Relaxed surfaces of GaCuS2 (Pna21)

Miller indices refer to the conventional cell with roughly a = 6.5 Å, b = 7.5 Å, c = 6.2 Å. A slab's termination, or an adsorbate's site, needn't be the most stable one. Unless it was free, the lattice is the bulk crystal's, which may come from another functional.

A (010) slab (8 Cu, 8 Ga and 16 S atoms), relaxed in r2SCAN:
32
Lattice="6.1695 0 0 0 6.4421 0 0 0 27.2757" pbc="T T F"
S 5.377 2.951 6.774
S 2.25 0.635 7.135
Ga 3.41 2.506 7.535
Cu 0.089 1.119 7.642
Cu 6.107 3.711 8.805
S 5.361 5.942 8.934
S 2.242 3.808 8.969
Ga 3.048 5.952 8.951
Ga 6.14 0.513 10.834
Cu 3.079 2.667 10.813
S 5.377 2.685 10.791
S 2.274 0.514 10.863
S 2.273 3.728 12.697
Ga 6.139 3.735 12.686
Cu 3.092 5.872 12.703
S 5.373 5.895 12.714
S 2.289 0.547 14.562
Cu 0.007 0.57 14.573
Ga 3.054 2.707 14.59
S 5.358 2.715 14.579
Ga 3.055 5.929 16.441
S 5.359 5.929 16.412
S 2.292 3.757 16.485
Cu 6.164 3.775 16.462
S 2.277 0.5 18.341
Ga 6.132 0.49 18.324
S 5.327 2.634 18.307
Cu 3.022 2.731 18.471
Cu 3.174 5.323 19.634
Ga 0.325 3.936 19.741
S 5.335 5.808 20.141
S 2.292 3.491 20.502

A (100) slab (8 Cu, 8 Ga and 16 S atoms), relaxed in r2SCAN:
32
Lattice="6.1695 0 0 0 7.4912 0 0 0 24.9286" pbc="T T F"
S 5.494 6.608 6.872
S 5.353 2.825 7.091
Cu 3.429 6.658 7.595
Ga 3.292 2.889 7.833
S 2.225 4.819 8.028
Ga 6.037 4.815 8.027
Cu 6.082 0.896 8.147
S 2.231 0.952 8.242
Cu 3.074 4.601 10.165
S 5.376 4.628 10.272
Ga 3.039 0.848 10.416
S 5.338 0.905 10.351
S 2.278 2.774 11.399
Cu 6.16 2.769 11.398
S 2.254 6.44 11.377
Ga 6.112 6.5 11.35
Cu 3.075 6.515 13.53
S 5.362 6.519 13.529
S 5.339 2.694 13.552
Ga 3.027 2.755 13.578
Ga 6.123 4.594 14.513
S 2.253 4.65 14.577
S 2.291 0.882 14.656
Cu 6.159 0.855 14.764
S 5.315 4.697 16.686
Cu 2.997 4.642 16.782
Ga 2.952 1.07 16.901
S 5.309 1.073 16.9
Ga 0.208 6.634 17.096
Cu 0.345 2.913 17.333
S 2.269 6.571 17.837
S 2.409 2.863 18.057

A (110) slab (12 Cu, 12 Ga and 24 S atoms), relaxed in r2SCAN with the first 16 atoms held:
48
Lattice="6.1695 0 0 0 9.8802 0 0 0 27.9613" pbc="T T F"
Cu 0.021 1.013 11.976
S 2.305 1.02 11.954
Ga 3.073 8.782 12.378
S 5.374 8.785 12.372
S 2.289 4.512 13.148
Ga 6.158 4.506 13.15
Ga 3.073 2.416 13.604
S 5.374 2.409 13.606
S 2.289 8.017 14.382
Ga 6.158 8.02 14.376
Cu 3.105 5.908 14.778
S 5.389 5.902 14.8
Cu 0.021 1.702 15.631
S 2.305 1.68 15.635
Cu 3.105 9.42 16.007
S 5.389 9.442 16.004
S 2.306 6.676 7.065
S 5.356 4.452 7.431
Cu 0.19 6.425 7.661
Ga 3.288 4.969 8.047
S 2.214 0.333 8.16
S 5.303 8.167 8.475
Ga 3.049 8.194 8.659
S 2.262 3.7 9.541
Ga 6.137 3.863 9.505
Ga 0.403 9.865 9.48
Cu 3.073 1.582 9.855
S 5.303 1.811 9.969
Cu 0.042 7.563 10.573
S 2.327 7.372 10.694
Cu 3.117 5.204 11.069
S 5.412 5.336 11.09
S 2.299 5.224 16.815
Cu 0.011 5.201 16.894
S 5.38 3.084 17.25
Ga 3.085 3.129 17.284
S 2.256 8.662 17.983
Ga 6.133 8.729 18.096
S 5.324 6.629 18.462
Ga 2.998 6.566 18.603
Cu 3.296 0.389 19.087
S 2.299 2.366 19.294
Ga 6.103 2.348 19.352
S 5.405 0.202 19.729
Cu 0.114 5.414 20.088
Cu 3.348 4.094 20.424
S 2.217 5.965 20.581
S 5.41 3.627 21.026

A (120) slab (16 Cu, 16 Ga and 32 S atoms), relaxed in r2SCAN:
64
Lattice="6.1695 0 0 0 14.9037 0 0 0 24.9767" pbc="T T F"
S 2.345 5.52 6.842
S 2.39 9.286 6.896
S 2.355 12.999 7.033
S 2.261 1.802 7.062
Ga 0.367 5.58 7.635
Cu 0.321 9.209 7.615
Cu 0.249 12.992 7.681
Ga 0.211 1.872 7.828
Cu 2.991 7.405 8.016
S 5.247 3.749 8.144
Cu 2.946 3.753 8.127
Ga 2.998 11.038 8.085
S 5.306 14.852 8.122
S 5.314 7.389 8.191
S 5.359 11.095 8.164
Ga 2.974 14.833 8.169
S 2.261 3.71 10.345
Cu 6.13 3.715 10.317
S 2.258 7.374 10.268
S 2.282 11.105 10.303
Ga 6.163 11.082 10.302
Cu 6.162 14.877 10.273
Ga 6.124 7.429 10.365
S 2.275 14.86 10.362
Cu 3.068 9.231 11.348
Ga 3.027 1.841 11.418
S 5.332 1.833 11.399
Ga 3.028 5.593 11.449
S 5.336 5.564 11.446
Cu 3.083 12.944 11.388
S 5.365 12.976 11.363
S 5.35 9.269 11.453
S 2.265 9.242 13.523
S 2.251 12.947 13.531
Ga 6.112 12.919 13.528
S 2.248 1.774 13.577
Ga 6.112 1.766 13.559
S 2.28 5.536 13.613
Cu 6.167 5.567 13.589
Cu 6.153 9.28 13.629
S 5.359 3.652 14.615
Ga 3.04 11.082 14.612
S 5.346 14.801 14.632
Cu 3.077 3.634 14.703
Ga 3.078 7.429 14.675
S 5.367 7.406 14.674
S 5.342 11.137 14.708
Cu 3.045 14.796 14.659
Ga 6.059 3.678 16.808
S 2.275 7.416 16.813
S 2.229 11.122 16.786
S 2.162 14.762 16.832
S 2.221 3.659 16.854
Ga 6.083 7.473 16.892
Cu 6.03 14.759 16.85
Cu 6.075 11.107 16.961
Ga 3.295 1.736 17.149
Cu 3.333 5.52 17.295
Ga 3.452 12.931 17.341
Cu 3.405 9.302 17.362
S 5.345 1.806 17.914
S 5.44 5.513 17.944
S 5.474 9.225 18.081
S 5.43 12.992 18.134

A (110) slab (24 Cu, 24 Ga and 48 S atoms), relaxed in r2SCAN:
96
Lattice="6.1695 0 0 0 19.7604 0 0 0 29.1686" pbc="T T F"
S 2.337 17.365 6.866
S 5.379 14.977 7.24
Cu 0.273 16.91 7.472
Cu 3.319 15.583 7.761
S 2.363 1.035 8.191
S 2.241 10.907 8.322
Ga 3.01 18.589 8.561
S 5.364 18.596 8.637
S 5.326 8.684 8.692
Cu 0.264 0.763 8.795
Cu 0.118 10.695 8.96
Ga 3.252 9.225 9.288
Ga 6.071 14.517 9.262
S 2.266 4.48 9.444
S 2.231 14.472 9.396
S 5.318 2.364 9.841
Ga 2.989 2.334 9.887
Ga 3.001 12.445 9.901
S 5.29 12.395 9.94
Ga 0.214 4.262 10.196
S 2.249 7.862 10.737
Ga 6.131 8.02 10.711
S 2.275 17.94 10.685
Ga 6.152 17.877 10.655
Cu 3.086 15.829 11.038
Cu 3.071 5.757 11.144
S 5.369 15.781 11.097
S 5.329 5.922 11.243
Cu 0.005 1.707 11.888
S 2.269 11.587 11.944
Cu 6.149 11.618 11.908
S 2.286 1.665 11.967
Cu 3.066 9.44 12.205
S 5.366 9.45 12.317
Cu 3.1 19.269 12.333
S 5.379 19.321 12.312
Cu 0.011 15.119 13.135
S 2.294 15.126 13.131
S 2.278 5.188 13.221
Cu 6.165 5.182 13.282
Ga 3.051 3.048 13.611
S 5.349 3.069 13.587
Ga 3.051 13.03 13.562
S 5.355 13.005 13.557
S 2.275 8.709 14.286
Ga 6.14 8.701 14.346
Ga 6.147 18.589 14.346
S 2.28 18.593 14.37
Ga 3.055 6.621 14.823
Ga 3.062 16.493 14.822
S 5.364 16.489 14.799
S 5.359 6.613 14.883
S 2.27 2.317 15.612
Ga 6.135 2.292 15.607
S 2.264 12.253 15.582
Ga 6.136 12.274 15.557
Cu 3.08 10.141 15.886
S 5.363 10.134 15.948
Cu 3.096 0.204 16.033
S 5.379 0.196 16.038
Cu 0.015 15.813 16.836
S 2.281 5.872 16.852
S 2.294 15.762 16.857
Cu 6.151 5.882 16.963
S 5.354 3.735 17.225
S 5.37 13.657 17.201
Cu 3.064 3.704 17.261
Cu 3.09 13.615 17.281
S 2.244 9.4 17.926
Cu 6.156 9.565 18.024
Cu 0.002 19.253 18.131
S 2.284 19.302 18.072
S 5.333 7.46 18.432
Ga 3.046 7.302 18.458
S 5.36 17.142 18.484
Ga 3.068 17.206 18.513
Ga 3.299 11.06 18.973
S 2.205 2.927 19.229
Ga 6.086 2.877 19.267
S 2.234 12.958 19.328
Ga 6.074 12.988 19.282
S 5.351 10.842 19.725
S 5.316 0.85 19.772
Ga 2.987 0.806 19.906
Ga 0.168 6.097 19.881
Cu 3.203 4.627 20.209
Cu 3.349 14.56 20.374
S 2.242 6.638 20.477
S 2.279 16.486 20.532
Ga 6.094 16.494 20.607
S 5.326 4.415 20.847
S 5.447 14.288 20.977
Cu 0.235 19.5 21.407
Cu 3.357 18.173 21.696
S 2.294 0.345 21.929
S 5.422 17.718 22.303
